Relaxed point defects in HfNbAl2 (I4/mmm)

Each is one defect in a periodic cell, named by the atoms that it adds and removes. Nearby atoms may have rearranged, and its site needn't be the most stable one. Unless it was free, the lattice is the bulk crystal's, which may come from another functional.

One Hf vacancy (Al24Hf11Nb12), relaxed in r2SCAN:
47
Lattice="-6.1797 -6.1797 -4.1448 6.1797 -6.1797 -4.1448 4.1198 -4.1198 8.2896" pbc="T T T"
Al -0.005 -10.356 -6.256
Hf 2.054 -10.303 -4.174
Nb -4.147 -8.209 -4.156
Nb -0.003 -8.235 -4.15
Nb 4.151 -8.21 -4.156
Nb 0.01 -12.356 -4.092
Hf -2.068 -6.177 -4.14
Al 2.074 -12.362 -2.063
Al 0.014 -10.287 -2.075
Al 4.123 -10.294 -2.086
Al -2.069 -8.235 -2.085
Al 2.06 -8.244 -2.081
Al 6.186 -8.19 -2.117
Al -4.169 -6.186 -2.112
Al 0.002 -6.19 -2.068
Al 4.171 -6.176 -2.117
Al -2.061 -4.12 -2.073
Al 2.065 -4.12 -2.073
Hf 4.118 -12.366 0.006
Hf -0.005 -12.347 0.01
Nb 2.076 -10.287 -0.003
Nb 6.172 -10.299 0.003
Hf -0.012 -8.261 0.026
Hf 4.131 -8.218 -0.026
Nb -2.052 -6.18 -0.003
Nb 2.044 -6.192 0.003
Hf 0.002 -4.113 -0.006
Hf 4.125 -4.132 -0.01
Al 2.055 -12.359 2.073
Al 6.181 -12.359 2.073
Al -0.051 -10.303 2.117
Al 4.118 -10.289 2.068
Al 8.289 -10.294 2.112
Al -2.066 -8.289 2.117
Al 2.06 -8.235 2.081
Al 6.189 -8.244 2.085
Al -0.003 -6.185 2.086
Al 4.106 -6.192 2.075
Al 2.046 -4.117 2.063
Hf 6.187 -10.302 4.14
Nb 4.11 -4.123 4.092
Hf 2.06 -2.06 4.145
Nb -0.031 -8.269 4.156
Nb 8.267 -8.27 4.156
Nb 4.122 -8.244 4.15
Hf 2.066 -6.176 4.174
Al 4.124 -6.123 6.256

One Nb vacancy (Al24Hf12Nb11), relaxed in r2SCAN:
47
Lattice="-6.1797 -6.1797 -4.1448 6.1797 -6.1797 -4.1448 4.1198 -4.1198 8.2896" pbc="T T T"
Al 0.002 -10.308 -6.262
Nb -4.072 -8.267 -4.176
Nb -0.003 -8.273 -4.154
Nb 4.071 -8.293 -4.161
Hf 1.973 -14.331 -4.139
Hf 1.963 -10.397 -4.142
Hf 2.035 -6.196 -4.147
Al 4.119 -10.284 -2.079
Al 2.061 -8.255 -2.066
Al 6.185 -8.281 -2.123
Al -2.067 -8.243 -2.073
Al -4.091 -6.2 -2.124
Al -0.007 -6.203 -2.075
Al 4.101 -6.197 -2.119
Al -2.094 -4.154 -2.069
Al 2.092 -4.138 -2.073
Al 2.079 -12.342 -2.026
Al -0.005 -10.258 -2.022
Hf 4.145 -12.343 0.002
Nb 6.182 -10.266 0.009
Nb 2.109 -10.246 0.016
Hf -0.005 -8.221 0.038
Hf 4.216 -8.142 -0.003
Nb -2.083 -6.176 0.006
Nb 2.083 -6.183 -0.006
Hf 4.206 -4.209 -0.006
Hf 0.005 -4.139 -0.038
Hf 0.019 -12.311 0.059
Al 2.101 -12.375 2.074
Al 6.154 -12.393 2.086
Al 0.016 -10.28 2.077
Al 4.145 -10.266 2.059
Al 8.198 -10.284 2.071
Al -2.092 -8.221 2.073
Al 2.094 -8.205 2.069
Al 6.178 -8.231 2.117
Al 0.007 -6.156 2.075
Al 4.091 -6.16 2.124
Al 2.067 -4.116 2.073
Hf 2.101 -10.285 4.113
Nb -0.019 -8.27 4.129
Nb 8.24 -8.24 4.145
Nb 4.139 -8.209 4.161
Hf 2.019 -6.194 4.176
Nb 4.072 -4.093 4.176
Al 4.104 -6.2 6.213
Hf 4.101 -4.168 8.231

One Al vacancy (Al23Hf12Nb12), relaxed in r2SCAN:
47
Lattice="-6.1797 -6.1797 -4.1448 6.1797 -6.1797 -4.1448 4.1198 -4.1198 8.2896" pbc="T T T"
Hf 0 -12.299 -8.169
Hf -2.005 -10.298 -4.258
Hf 2.017 -10.309 -4.25
Nb 0.008 -8.206 -4.179
Nb 4.129 -8.243 -4.143
Hf -2.054 -6.177 -4.144
Al 2.076 -12.347 -2.073
Al 0.008 -10.296 -2.125
Al 4.084 -10.339 -2.071
Al -2.055 -8.263 -2.1
Al 2.058 -8.267 -2.094
Al 6.176 -8.269 -2.065
Al -4.086 -6.226 -2.07
Al 0.003 -6.184 -2.078
Al 4.083 -6.217 -2.072
Al -2.037 -4.111 -2.077
Al 2.034 -4.114 -2.076
Nb -2.042 -10.282 -0.002
Nb 2.049 -10.304 0.012
Nb 6.17 -10.311 0.002
Hf 4.107 -8.256 0.004
Hf 0.002 -8.238 0.004
Nb -2.064 -6.193 -0.014
Nb 2.064 -6.172 0.005
Nb 6.181 -6.231 -0.022
Hf -0.009 -4.137 0.01
Nb 2.046 -2.07 0.004
Hf 4.109 -12.411 0.11
Al 4.124 -6.154 2.042
Al 2.011 -12.326 2.071
Al 6.223 -12.33 2.07
Al -0.026 -10.295 2.102
Al 4.117 -10.284 2.074
Al 8.266 -10.301 2.099
Al -2.056 -8.232 2.123
Al 2.057 -8.229 2.08
Al 6.178 -8.238 2.068
Al -0.025 -6.184 2.095
Al 2.092 -4.117 2.05
Hf 6.172 -10.292 4.14
Nb 4.118 -8.232 4.138
Hf 2.089 -6.155 4.132
Hf 6.16 -6.164 4.122
Nb 0.048 -8.224 4.172
Nb 8.189 -8.232 4.166
Hf 2.071 -2.084 4.163
Al 4.123 -6.144 6.244
